Relaxed point defects in AgCO2N3 (Pbcm)

Each is one defect in a periodic cell, named by the atoms that it adds and removes. Nearby atoms may have rearranged, and its site needn't be the most stable one. Unless it was free, the lattice is the bulk crystal's, which may come from another functional.

F in place of one O atom (Ag16C16FN48O31, charge -1), loosely relaxed in HSE06:
112
Lattice="0 0 11.33 0 12.3356 0 -11.0716 0 5.665" pbc="T T T"
Ag -0.106 8.729 1.335
O -2.179 6.327 1.387
C -1.013 11.884 1.448
N -1.275 0.827 1.476
N -2.57 1.118 1.47
O -2.855 2.324 1.487
N -0.7 10.765 1.451
Ag -0.214 9.792 4.11
Ag -5.395 3.596 4.18
O -2.836 3.818 4.236
N -2.534 5.011 4.227
N -6.777 5.294 4.247
N -1.213 5.283 4.215
O -3.358 5.929 4.227
C -6.514 6.576 4.234
C -0.942 6.565 4.221
N -6.172 7.685 4.222
N -0.604 7.674 4.23
O -2.787 9.932 4.21
N -3.053 11.134 4.239
O -2.197 12.023 4.245
O -7.735 12.149 4.187
C -4.595 0.403 4.279
N -4.925 1.515 4.286
O -8.384 3.811 4.3
N -8.096 5.006 4.265
Ag -5.857 9.825 4.326
N -4.361 11.452 4.269
O -8.298 10.056 4.36
F -9.729 0.629 6.382
N -1.205 0.87 6.924
Ag -10.469 2.519 6.93
C -0.941 11.928 6.945
N -2.512 1.164 7.014
O -2.789 2.364 7.031
Ag -5.309 2.621 6.97
N -4.853 4.703 7.034
C -4.519 5.813 7.036
N -4.267 7.096 7.039
N -2.953 7.393 7.049
Ag -0.104 8.769 7.014
N -6.16 10.826 7.046
N -0.581 10.826 6.959
O -3.352 0.262 7.071
N -10.453 4.584 7.104
C -10.121 5.697 7.081
O -7.705 6.344 7.07
O -2.113 6.489 7.052
N -9.858 6.98 7.06
N -8.534 7.255 7.062
O -8.24 8.45 7.055
O -2.671 8.59 7.056
Ag -5.683 8.759 7.113
C -6.409 11.953 7.189
N -6.594 0.901 7.314
N -7.756 1.228 7.905
O -7.903 2.436 7.984
Ag -10.942 3.536 9.792
N -6.081 7.714 9.794
N -9.798 11.431 9.832
C -10.023 0.386 9.865
N -10.387 1.486 9.899
Ag -5.455 3.602 9.876
O -2.852 3.879 9.897
N -2.552 5.073 9.899
N -6.758 5.349 9.939
N -1.229 5.345 9.913
O -3.375 5.99 9.891
O -8.886 6.054 9.924
C -6.453 6.616 9.854
C -0.951 6.624 9.913
N -0.596 7.728 9.916
Ag -0.157 9.824 9.873
O -8.287 9.855 9.888
O -2.714 10.009 9.859
N -2.991 11.209 9.893
N -4.307 11.504 9.936
O -2.152 12.109 9.889
C -4.559 0.451 9.992
N -8.09 5.119 10.041
Ag -5.695 9.806 9.955
N -8.513 11.067 9.959
N -4.897 1.558 10.051
O -7.63 11.907 10.135
O -8.416 3.955 10.243
O -8.89 0.2 12.689
N -8.054 1.102 12.729
O -8.333 2.301 12.731
Ag -5.312 2.484 12.72
Ag -10.841 2.561 12.701
N -10.487 4.682 12.697
C -10.121 5.781 12.719
O -7.693 6.41 12.745
N -4.321 6.983 12.736
N -9.835 7.06 12.744
N -2.997 7.249 12.711
O -2.694 8.44 12.683
O -3.438 0.231 12.772
N -6.738 0.811 12.772
N -4.979 4.608 12.792
C -4.609 5.707 12.764
N -8.516 7.328 12.758
O -8.211 8.521 12.782
Ag -5.649 8.701 12.807
N -6.122 10.764 12.801
C -6.476 11.868 12.784
N -10.543 1.55 15.132
C -10.162 0.478 15.37
N -9.882 11.533 15.437
Ag -10.988 3.586 15.565
O -8.928 5.917 15.577
N -8.581 11.259 15.56

One interstitial H atom (Ag16C16HN48O32, charge +1), loosely relaxed in r2SCAN:
113
Lattice="0 0 11.33 0 12.3356 0 -11.0716 0 5.665" pbc="T T T"
N -1.218 0.968 1.43
N -2.561 1.243 1.44
O -2.137 6.413 1.369
O -2.686 8.538 1.402
Ag -0.296 8.785 1.37
N -0.579 10.913 1.468
C -0.943 12.023 1.451
C -0.93 6.53 4.137
N -0.544 7.631 4.068
Ag -5.393 3.51 4.245
N -2.576 5.001 4.223
N -1.23 5.258 4.194
O -3.39 5.937 4.211
Ag -0.082 9.696 4.214
C -4.57 0.329 4.287
N -4.965 1.428 4.292
O -2.888 3.799 4.26
N -8.089 4.981 4.259
N -6.743 5.232 4.252
C -6.455 6.509 4.262
N -6.102 7.621 4.28
Ag -5.419 9.566 4.254
O -2.576 9.959 4.281
N -2.895 11.163 4.289
N -4.244 11.395 4.282
O -2.092 12.105 4.301
O -7.697 11.709 4.424
N -8.65 10.933 4.485
O -8.495 9.661 4.62
H -8.445 9.133 5.846
O -8.157 8.675 6.814
N -9.809 7.165 6.899
N -8.51 7.407 6.938
N -10.472 4.771 7.03
C -10.104 5.873 6.975
O -2.056 6.41 7.035
O -8.908 0.291 7.087
O -3.392 0.289 7.129
N -1.225 0.949 7.116
N -6.749 0.983 7.109
N -8.094 1.231 7.088
N -2.57 1.218 7.104
O -8.414 2.431 7.068
O -2.875 2.421 7.067
Ag -10.927 2.675 7.081
Ag -5.39 2.705 7.102
N -4.947 4.787 7.07
C -4.544 5.883 7.082
O -7.649 6.563 7.12
N -4.2 7.148 7.094
N -2.848 7.359 7.067
O -2.514 8.56 7.075
Ag -0.008 8.864 7.064
Ag -5.292 9.02 7.149
C -6.447 12.044 7.136
C -0.935 12.009 7.148
N -6.069 10.94 7.156
N -0.553 10.905 7.183
O -8.97 5.95 9.845
C -10.116 0.373 9.932
N -10.478 1.483 9.922
Ag -10.983 3.533 9.906
Ag -5.464 3.572 9.941
O -2.889 3.699 9.888
O -8.458 3.816 9.878
N -2.586 4.902 9.888
N -8.148 5.018 9.875
N -1.241 5.174 9.888
N -6.805 5.281 9.905
O -3.41 5.832 9.889
C -0.972 6.456 9.899
C -6.514 6.558 9.922
N -0.623 7.571 9.92
N -6.133 7.662 9.937
Ag -0.385 9.713 9.875
O -8.204 9.944 9.907
O -2.764 9.946 9.914
N -8.499 11.154 9.935
N -3.033 11.165 9.948
N -9.837 11.429 9.934
C -4.629 0.405 9.97
N -4.995 1.513 9.969
Ag -5.713 9.742 9.964
N -4.361 11.459 9.968
O -7.664 12.071 9.963
O -2.176 12.062 9.963
Ag -10.946 2.659 12.712
N -10.454 4.719 12.718
N -4.965 4.666 12.737
C -10.095 5.83 12.728
C -4.594 5.772 12.731
N -9.805 7.108 12.742
N -4.312 7.052 12.729
N -2.979 7.325 12.718
O -8.95 0.228 12.827
O -3.387 0.317 12.796
N -6.782 0.891 12.82
N -8.126 1.157 12.803
O -8.428 2.361 12.767
O -2.861 2.447 12.751
Ag -5.424 2.597 12.752
O -7.641 6.439 12.775
N -8.463 7.369 12.783
O -8.155 8.574 12.826
Ag -5.649 8.776 12.757
N -6.111 10.847 12.83
C -6.495 11.95 12.825
Ag -10.956 3.477 15.541
C -10.098 0.301 15.629
N -10.406 1.423 15.582
O -8.411 3.784 15.555
O -8.902 5.923 15.634
N -9.921 11.332 15.706

One interstitial H atom (Ag16C16HN48O32, charge -1), loosely relaxed in r2SCAN:
113
Lattice="0 0 11.33 0 12.3356 0 -11.0716 0 5.665" pbc="T T T"
N -0.559 10.855 1.292
O -2.173 6.441 1.4
O -2.731 8.566 1.397
C -0.939 11.955 1.384
N -1.24 0.893 1.469
N -2.582 1.145 1.479
O -2.897 2.348 1.522
Ag -0.175 8.767 1.648
N -0.268 7.894 3.858
C -0.413 6.738 4.121
N -5.238 1.277 4.236
N -6.979 5.185 4.215
C -6.672 6.458 4.22
N -6.293 7.561 4.224
O -8.201 9.885 4.219
C -4.745 0.219 4.253
Ag -5.683 3.387 4.259
Ag -5.611 9.546 4.267
O -2.608 9.946 4.295
N -2.992 11.124 4.279
N -4.354 11.302 4.271
O -7.695 12.02 4.259
O -2.236 12.111 4.269
O -4.08 5.489 4.365
N -0.604 5.53 4.381
O -3.269 3.488 4.504
N -3.093 4.732 4.5
H -1.642 5.298 4.505
N -10.453 4.664 6.91
C -10.065 5.765 6.931
N -9.793 7.043 6.934
N -8.476 7.335 7.025
O -2.702 8.561 7.047
N -0.609 10.869 7.026
C -0.978 11.977 7.046
O -8.941 0.258 7.133
O -3.43 0.257 7.116
N -6.774 0.914 7.091
N -1.26 0.919 7.075
N -8.115 1.187 7.102
N -2.601 1.184 7.148
O -8.419 2.39 7.083
Ag -11.007 2.639 7.14
Ag -5.423 2.63 7.088
O -7.617 6.431 7.051
O -2.164 6.433 7.123
N -4.333 7.073 7.111
N -2.996 7.351 7.092
O -8.195 8.55 7.079
Ag -5.704 8.769 7.111
Ag -0.195 8.772 7.082
N -6.129 10.862 7.126
C -6.493 11.971 7.107
O -2.898 2.385 7.248
C -4.613 5.794 7.175
N -4.979 4.69 7.257
O -8.746 5.982 9.837
N -0.619 7.607 9.844
Ag -10.775 3.663 9.911
O -8.233 3.843 9.855
N -7.935 5.05 9.877
N -1.269 5.225 9.931
C -0.984 6.501 9.89
Ag -5.614 9.768 9.934
O -2.617 9.938 9.895
O -8.089 10.11 9.938
N -2.905 11.146 9.91
N -4.241 11.43 9.934
O -2.071 12.066 9.906
O -7.561 12.242 9.934
C -4.518 0.371 9.953
C -10.012 0.527 9.975
N -4.904 1.472 9.971
N -10.399 1.628 9.956
Ag -5.352 3.531 9.966
O -2.893 3.75 10.036
N -2.599 4.959 9.981
N -6.595 5.311 9.952
O -3.431 5.882 9.966
C -6.327 6.588 9.95
N -5.998 7.707 9.952
N -8.39 11.317 9.953
N -9.726 11.589 9.996
Ag -0.093 9.624 10.065
Ag -11.043 9.879 10.088
O -8.258 8.563 12.63
Ag -11.004 2.647 12.724
N -4.976 4.674 12.735
O -7.707 6.44 12.718
N -9.883 7.071 12.728
N -8.549 7.355 12.69
N -3.011 7.355 12.749
N -6.176 10.855 12.743
O -3.4 0.21 12.765
O -8.969 0.297 12.767
N -6.791 0.914 12.772
N -8.125 1.212 12.766
O -8.409 2.42 12.754
Ag -5.396 2.596 12.801
C -10.142 5.791 12.832
C -4.618 5.784 12.775
N -4.35 7.065 12.795
Ag -5.718 8.772 12.751
C -6.53 11.967 12.763
N -10.478 4.681 12.948
N -8.314 4.948 15.546
O -9.131 5.884 15.542
C -10.157 0.287 15.611
N -10.56 1.382 15.625
Ag -11.063 3.451 15.589
O -8.627 3.742 15.553
N -8.513 11.086 15.576
N -9.854 11.349 15.595

One interstitial H atom (Ag16C16HN48O32, atomic moments summing to 0.9 μB), loosely relaxed in r2SCAN:
113
Lattice="0 0 11.33 0 12.3356 0 -11.0716 0 5.665" pbc="T T T"
O -2.175 6.407 1.432
O -2.701 8.543 1.387
N -0.573 10.847 1.354
C -0.949 11.951 1.417
N -1.24 0.893 1.483
N -2.58 1.15 1.504
O -2.891 2.354 1.567
Ag -0.15 8.741 1.61
N -0.341 7.827 3.919
C -0.503 6.669 4.134
N -8.267 4.931 4.234
N -6.931 5.188 4.243
C -6.628 6.465 4.239
N -6.287 7.579 4.235
O -8.203 9.903 4.243
C -4.698 0.23 4.28
N -5.155 1.303 4.279
Ag -5.923 3.254 4.272
N -0.671 5.437 4.345
O -4.016 5.776 4.275
Ag -5.674 9.601 4.269
O -2.62 9.919 4.295
N -2.984 11.103 4.285
N -4.34 11.308 4.283
O -7.685 12.033 4.266
O -2.208 12.074 4.276
O -3.501 3.64 4.373
N -3.246 4.838 4.369
Ag -0.034 9.86 4.361
H -1.674 5.192 4.514
N -10.449 4.656 6.947
C -10.07 5.76 6.968
O -7.619 6.425 7.045
N -9.801 7.04 6.978
N -8.477 7.329 7.039
N -0.607 10.865 7.034
O -8.94 0.264 7.129
O -3.422 0.269 7.1
N -6.774 0.918 7.117
N -1.25 0.918 7.061
N -8.116 1.192 7.111
N -2.59 1.191 7.094
O -8.411 2.399 7.087
O -2.89 2.397 7.118
Ag -10.987 2.619 7.104
N -4.966 4.692 7.142
C -4.608 5.803 7.134
O -2.164 6.422 7.058
N -4.328 7.082 7.117
N -2.984 7.353 7.094
O -8.189 8.541 7.087
O -2.685 8.559 7.11
Ag -5.697 8.791 7.134
Ag -0.151 8.78 7.117
N -6.129 10.866 7.123
C -6.494 11.974 7.121
C -0.972 11.974 7.051
Ag -5.425 2.624 7.152
C -4.523 0.402 9.95
Ag -10.69 3.646 9.913
O -8.236 3.845 9.893
N -7.954 5.059 9.898
N -1.25 5.231 9.924
N -6.618 5.329 9.934
O -3.417 5.885 9.94
O -8.777 5.983 9.873
C -0.965 6.508 9.896
C -6.349 6.608 9.933
N -0.599 7.615 9.866
N -6.015 7.726 9.934
Ag -5.619 9.792 9.937
O -8.123 10.038 9.948
O -2.618 9.974 9.923
N -2.905 11.182 9.927
N -4.244 11.462 9.939
O -2.073 12.103 9.922
O -7.577 12.163 9.947
C -10.015 0.476 9.966
N -4.908 1.504 9.961
N -10.379 1.584 9.955
Ag -5.338 3.569 9.965
O -2.882 3.756 9.997
N -2.583 4.964 9.955
Ag -0.104 9.656 10.03
N -8.414 11.245 9.957
N -9.75 11.534 9.981
Ag -10.969 2.63 12.728
O -7.69 6.427 12.741
N -9.864 7.069 12.745
N -8.525 7.348 12.72
N -2.995 7.337 12.745
O -8.227 8.554 12.682
Ag -5.693 8.781 12.737
O -3.406 0.224 12.788
O -8.949 0.278 12.763
N -6.776 0.91 12.777
N -8.114 1.197 12.77
O -8.401 2.406 12.773
Ag -5.393 2.594 12.76
N -4.972 4.673 12.764
C -10.128 5.788 12.815
C -4.619 5.785 12.757
N -4.342 7.064 12.756
N -6.15 10.853 12.768
C -6.508 11.964 12.773
N -10.469 4.675 12.892
C -10.144 0.312 15.605
N -10.53 1.413 15.608
Ag -11.065 3.454 15.592
O -8.552 3.713 15.573
O -9.095 5.848 15.55
N -8.512 11.106 15.589
N -9.851 11.372 15.6

Pd in place of one Ag atom (Ag15C16N48O32Pd, charge +1), loosely relaxed in r2SCAN:
112
Lattice="0 0 11.33 0 12.3356 0 -11.0716 0 5.665" pbc="T T T"
N -0.718 0.954 1.416
N -1.89 1.606 1.414
O -1.631 2.888 1.415
O -2.174 6.404 1.417
O -2.718 8.53 1.414
Ag -0.255 8.66 1.413
N -0.591 10.816 1.413
C -0.713 11.975 1.414
O -2.872 3.708 4.191
N -2.582 4.917 4.205
N -6.775 5.239 4.237
N -1.242 5.202 4.208
O -3.418 5.834 4.214
C -6.498 6.52 4.229
C -0.976 6.485 4.205
N -6.13 7.628 4.219
N -0.618 7.596 4.186
Ag -5.608 9.675 4.23
O -2.628 9.96 4.179
N -2.944 11.16 4.183
N -4.294 11.409 4.215
O -2.133 12.1 4.156
C -4.596 0.348 4.255
N -4.981 1.449 4.295
Ag -5.405 3.532 4.258
N -8.112 4.959 4.25
Ag -0.091 9.639 4.264
O -8.18 9.908 4.262
O -7.682 12.047 4.256
O -9.06 0.156 7.077
O -3.53 0.252 7.077
N -1.368 0.926 7.08
N -6.953 0.968 7.078
N -8.283 1.108 7.078
N -2.71 1.185 7.079
O -8.677 2.338 7.081
O -3.023 2.389 7.079
Pd -10.689 2.678 7.082
Ag -5.529 2.663 7.08
Ag -0.035 2.654 7.084
N -10.212 4.577 7.083
N -5.021 4.732 7.083
C -9.97 5.719 7.081
C -4.64 5.836 7.082
O -2.179 6.442 7.083
O -7.599 6.539 7.083
N -9.817 7.014 7.078
N -4.347 7.113 7.081
N -8.495 7.399 7.08
N -3.001 7.371 7.082
O -8.299 8.621 7.077
O -2.696 8.576 7.081
Ag -0.162 8.817 7.08
Ag -5.673 8.864 7.085
N -6.177 10.943 7.079
N -0.686 10.882 7.077
C -6.587 12.032 7.078
C -1.071 11.984 7.079
C -4.595 0.352 9.904
N -4.982 1.453 9.863
Ag -5.406 3.535 9.903
O -8.406 3.754 9.9
N -8.112 4.965 9.911
N -6.774 5.244 9.926
O -3.418 5.833 9.943
O -8.946 5.884 9.907
C -6.496 6.525 9.934
N -6.128 7.632 9.943
Ag -0.093 9.64 9.896
Ag -5.608 9.679 9.934
O -8.178 9.907 9.889
N -8.494 11.106 9.916
N -4.293 11.413 9.944
O -7.681 12.047 9.907
C -10.128 0.306 10.01
N -10.486 1.416 10.049
Ag -10.927 3.51 9.984
O -2.872 3.707 9.97
N -2.581 4.916 9.956
N -1.242 5.202 9.958
C -0.976 6.485 9.957
N -0.618 7.597 9.973
O -2.628 9.963 9.98
N -2.944 11.163 9.977
N -9.842 11.363 9.956
O -2.132 12.103 10.003
O -9.002 0.159 12.746
N -6.864 0.914 12.745
N -8.222 1.118 12.745
O -3.001 1.137 12.74
O -8.564 2.314 12.745
Ag -5.786 2.769 12.743
N -4.959 4.649 12.746
N -10.554 4.707 12.749
C -10.181 5.813 12.747
C -4.614 5.764 12.745
O -7.726 6.414 12.748
N -4.348 7.044 12.744
N -9.888 7.091 12.744
N -8.543 7.348 12.745
N -3.012 7.322 12.745
O -8.228 8.551 12.742
Ag -5.733 8.772 12.745
N -6.102 10.892 12.745
C -6.513 11.986 12.745
N -10.489 1.416 15.445
C -10.129 0.305 15.481
Ag -10.927 3.508 15.516
N -9.844 11.362 15.531
O -8.406 3.749 15.591
O -8.947 5.878 15.582
N -8.495 11.107 15.57

Pd in place of one Ag atom (Ag15C16N48O32Pd, charge -1), loosely relaxed in r2SCAN:
112
Lattice="0 0 11.33 0 12.3356 0 -11.0716 0 5.665" pbc="T T T"
N -1.273 1.073 1.421
N -2.646 1.185 1.418
Pd -0.245 2.895 1.417
O -2.128 6.449 1.423
O -2.625 8.589 1.421
Ag -0.048 8.944 1.423
N -0.498 11.046 1.422
C -0.886 12.15 1.422
C -4.569 0.352 4.227
N -4.94 1.458 4.21
N -8.13 4.977 4.231
N -4.285 11.409 4.244
O -7.638 12.037 4.23
Ag -5.426 3.53 4.257
O -2.911 3.782 4.305
N -2.602 4.987 4.287
N -6.78 5.24 4.253
N -1.265 5.249 4.299
O -3.432 5.916 4.256
C -6.493 6.516 4.26
C -0.978 6.525 4.28
N -6.119 7.623 4.264
N -0.6 7.63 4.274
Ag -5.645 9.698 4.273
Ag -0.078 9.676 4.264
O -8.161 9.903 4.3
O -2.638 9.936 4.255
N -2.942 11.141 4.254
O -2.118 12.069 4.264
O -8.876 0.31 7.075
O -3.419 0.27 7.081
N -6.681 0.888 7.081
N -1.249 0.916 7.088
N -8.034 1.219 7.075
N -2.582 1.19 7.084
O -8.275 2.425 7.069
O -2.875 2.399 7.085
Ag -5.377 2.617 7.081
N -10.575 4.697 7.092
N -4.934 4.687 7.081
C -10.198 5.806 7.089
C -4.576 5.797 7.082
O -7.732 6.409 7.087
O -2.141 6.458 7.089
N -9.897 7.089 7.087
N -4.315 7.08 7.082
N -8.561 7.339 7.085
N -2.981 7.374 7.086
O -8.239 8.55 7.081
O -2.693 8.583 7.087
Ag -5.758 8.725 7.081
Ag -0.142 8.797 7.088
N -6.116 10.82 7.085
N -0.605 10.865 7.088
C -6.441 11.944 7.083
C -0.971 11.974 7.088
Ag -11.011 3.454 9.766
C -4.568 0.35 9.937
Ag -5.426 3.528 9.904
O -2.91 3.78 9.866
N -8.131 4.976 9.939
N -2.601 4.985 9.885
N -6.78 5.239 9.912
N -1.264 5.248 9.882
O -8.947 5.911 9.94
O -3.431 5.914 9.909
C -6.493 6.515 9.905
C -0.977 6.523 9.899
N -6.119 7.622 9.901
N -0.6 7.629 9.904
Ag -5.647 9.697 9.889
Ag -0.079 9.676 9.913
O -8.162 9.904 9.864
O -2.638 9.933 9.917
N -8.468 11.112 9.915
N -2.942 11.138 9.917
N -4.284 11.407 9.923
O -7.639 12.038 9.939
O -2.117 12.065 9.91
N -4.937 1.457 9.952
O -8.435 3.775 9.96
N -9.803 11.379 9.95
C -10.093 0.32 10.058
N -10.466 1.418 10.191
O -3.365 0.169 12.745
N -6.782 0.927 12.747
O -3.083 2.349 12.747
Ag -5.495 2.688 12.744
N -4.987 4.757 12.745
C -4.589 5.854 12.746
N -4.287 7.129 12.747
N -8.495 7.386 12.75
O -8.192 8.593 12.745
Ag -5.641 8.825 12.746
N -6.118 10.881 12.747
C -6.484 11.989 12.747
O -8.935 0.228 12.752
N -8.13 1.171 12.751
O -8.45 2.371 12.754
Ag -10.962 2.658 12.76
N -10.495 4.731 12.756
C -10.116 5.833 12.755
O -7.665 6.461 12.752
N -9.832 7.115 12.752
N -2.939 7.386 12.75
N -10.468 1.417 15.317
C -10.093 0.32 15.447
O -8.434 3.776 15.539
O -8.947 5.911 15.564
N -8.468 11.111 15.583
N -9.802 11.379 15.55
Ag -11.013 3.451 15.75

Pd in place of one Ag atom (Ag15C16N48O32Pd, atomic moments summing to 1 μB), loosely relaxed in r2SCAN:
112
Lattice="0 0 11.33 0 12.3356 0 -11.0716 0 5.665" pbc="T T T"
N -0.986 0.993 1.418
N -2.247 1.504 1.419
O -2.252 2.758 1.42
O -2.124 6.407 1.417
O -2.675 8.531 1.414
Ag -0.16 8.801 1.415
N -0.669 10.877 1.413
C -0.888 12.024 1.416
C -4.579 0.347 4.248
N -2.592 4.937 4.25
N -8.124 4.974 4.236
N -6.778 5.239 4.239
N -1.25 5.202 4.235
O -3.415 5.868 4.238
C -6.49 6.516 4.231
C -0.967 6.481 4.229
N -6.118 7.623 4.221
N -0.603 7.59 4.224
Ag -5.631 9.687 4.237
O -2.635 9.938 4.22
N -2.941 11.143 4.227
N -4.287 11.406 4.224
O -7.664 12.019 4.23
O -2.12 12.073 4.236
N -4.963 1.449 4.267
Ag -5.431 3.521 4.257
O -2.901 3.733 4.273
Ag -0.104 9.649 4.251
O -8.178 9.885 4.25
O -9.008 0.164 7.079
O -3.476 0.258 7.081
N -6.877 0.946 7.081
N -1.314 0.932 7.081
N -8.231 1.126 7.08
N -2.657 1.193 7.081
O -8.612 2.321 7.08
O -2.971 2.395 7.081
Ag -5.526 2.659 7.084
Pd -10.889 2.8 7.081
N -10.32 4.728 7.08
N -4.995 4.715 7.082
C -4.615 5.819 7.082
C -10.019 5.855 7.078
O -2.156 6.425 7.084
O -7.606 6.572 7.081
N -9.798 7.147 7.077
N -4.318 7.095 7.081
N -2.974 7.358 7.082
N -8.47 7.468 7.079
O -2.661 8.562 7.082
O -8.212 8.682 7.078
Ag -5.644 8.846 7.084
Ag -0.133 8.818 7.077
N -6.118 10.924 7.08
N -0.644 10.885 7.078
C -6.531 12.015 7.081
C -1.022 11.99 7.079
C -4.581 0.349 9.913
N -4.965 1.451 9.892
Ag -10.975 3.47 9.887
Ag -5.433 3.522 9.911
O -2.901 3.735 9.891
O -8.43 3.774 9.922
N -2.592 4.939 9.912
N -8.125 4.978 9.923
N -6.779 5.241 9.924
N -1.25 5.203 9.926
O -8.945 5.909 9.923
O -3.415 5.87 9.919
C -6.49 6.518 9.93
C -0.967 6.482 9.93
N -6.116 7.624 9.94
N -0.602 7.591 9.933
Ag -5.63 9.688 9.929
Ag -0.102 9.65 9.906
O -8.178 9.883 9.901
O -2.635 9.941 9.938
N -8.486 11.087 9.926
N -2.942 11.146 9.934
N -4.287 11.408 9.937
O -7.662 12.017 9.931
O -2.121 12.076 9.928
C -10.11 0.3 10.014
N -9.827 11.356 9.95
N -10.473 1.406 10.084
O -8.923 0.186 12.743
O -3.259 0.799 12.748
N -6.773 0.895 12.747
N -8.127 1.135 12.745
O -8.453 2.332 12.744
Ag -11.015 2.645 12.744
Ag -5.486 2.646 12.75
N -4.901 4.637 12.745
N -10.509 4.71 12.745
C -10.141 5.818 12.744
C -4.56 5.753 12.745
O -7.69 6.426 12.748
N -4.301 7.036 12.744
N -9.853 7.097 12.744
N -2.963 7.322 12.745
N -8.512 7.358 12.745
O -8.199 8.562 12.744
Ag -5.684 8.75 12.747
N -6.071 10.858 12.748
C -6.462 11.959 12.747
N -10.475 1.409 15.407
C -10.111 0.303 15.475
N -9.827 11.359 15.535
Ag -10.975 3.472 15.601
O -8.429 3.77 15.568
O -8.945 5.905 15.562
N -8.487 11.088 15.56

One Ag vacancy (Ag15C16N48O32, net moment 0.8 μB), relaxed in r2SCAN:
111
Lattice="0 0 11.33 0 12.3356 0 -11.0716 0 -16.995" pbc="T T T"
N -10.582 4.632 -15.653
C -10.216 5.743 -15.642
Ag -10.775 3.096 -14.15
O -8.44 3.819 -12.874
O -8.934 5.94 -12.872
C -10.217 0.424 -12.684
N -10.582 1.534 -12.676
N -8.558 11.234 -12.681
N -9.917 11.488 -12.655
Ag -10.977 2.627 -9.99
N -10.455 4.669 -9.959
C -10.113 5.777 -9.967
O -7.675 6.429 -9.971
N -9.841 7.06 -9.967
N -8.501 7.34 -9.961
O -8.895 0.313 -9.869
N -6.715 0.905 -9.865
N -8.058 1.216 -9.886
O -8.325 2.412 -9.923
O -8.212 8.539 -9.944
C -6.474 11.958 -9.863
Ag -5.256 3.603 -7.095
O -8.322 3.751 -7.068
N -8.055 4.947 -7.105
N -6.712 5.258 -7.127
O -8.892 5.85 -7.122
C -6.471 6.541 -7.129
N -6.141 7.656 -7.126
Ag -5.659 9.721 -7.083
C -10.112 0.385 -7.024
N -10.453 1.493 -7.035
N -4.894 1.496 -7.017
Ag -10.972 3.537 -6.985
O -8.212 9.958 -7.045
N -8.5 11.158 -7.029
N -9.84 11.438 -7.022
O -7.674 12.069 -7.02
Ag -5.473 2.63 -4.258
N -4.93 4.673 -4.296
C -4.58 5.781 -4.3
O -7.754 6.341 -4.322
N -9.916 7.013 -4.339
N -4.309 7.059 -4.304
N -8.556 7.267 -4.311
N -2.961 7.339 -4.292
O -8.252 8.458 -4.277
Ag -5.65 8.786 -4.259
O -3.392 0.24 -4.185
N -6.778 0.894 -4.195
O -2.877 2.354 -4.233
N -6.165 10.841 -4.194
C -6.5 11.955 -4.199
O -8.934 0.225 -4.121
N -8.141 1.159 -4.143
O -8.442 2.346 -4.117
N -8.14 5.007 -1.519
N -2.576 5 -1.458
N -6.778 5.271 -1.466
N -1.227 5.272 -1.455
O -3.39 5.921 -1.48
C -6.5 6.547 -1.463
N -6.164 7.661 -1.467
C -4.58 0.385 -1.362
N -4.93 1.493 -1.368
Ag -5.47 3.536 -1.403
O -2.872 3.807 -1.438
Ag -5.652 9.716 -1.403
O -8.254 10.043 -1.384
O -2.675 9.965 -1.379
N -2.962 11.162 -1.37
N -4.31 11.442 -1.357
O -2.142 12.076 -1.374
O -7.755 12.161 -1.341
O -2.137 6.452 1.338
O -3.331 0.399 1.45
Ag -5.258 2.559 1.432
N -4.895 4.667 1.351
C -4.564 5.781 1.368
N -4.309 7.064 1.387
N -2.966 7.358 1.375
O -2.689 8.557 1.402
Ag -5.659 8.778 1.423
Ag -0.104 8.811 1.424
N -1.133 0.94 1.543
N -2.447 1.27 1.488
O -2.699 2.479 1.481
N -6.144 10.843 1.464
N -0.594 10.87 1.508
C -0.921 11.99 1.523
N -1.126 5.218 4.115
C -0.915 6.504 4.143
O -2.692 3.679 4.177
N -2.441 4.887 4.174
O -3.325 5.758 4.22
N -0.591 7.624 4.167
Ag -0.103 9.687 4.238
C -4.563 0.382 4.299
O -2.688 9.942 4.271
N -2.965 11.14 4.295
N -4.308 11.434 4.284
O -2.137 12.047 4.33
O -2.142 6.425 7.04
O -2.674 8.536 7.049
N -1.23 0.891 7.122
N -2.579 1.162 7.122
Ag -0.095 8.789 7.067
C -0.953 11.951 7.142
N -0.603 10.842 7.162
N -0.603 7.658 9.841
C -0.952 6.549 9.857
Ag -0.096 9.711 9.925
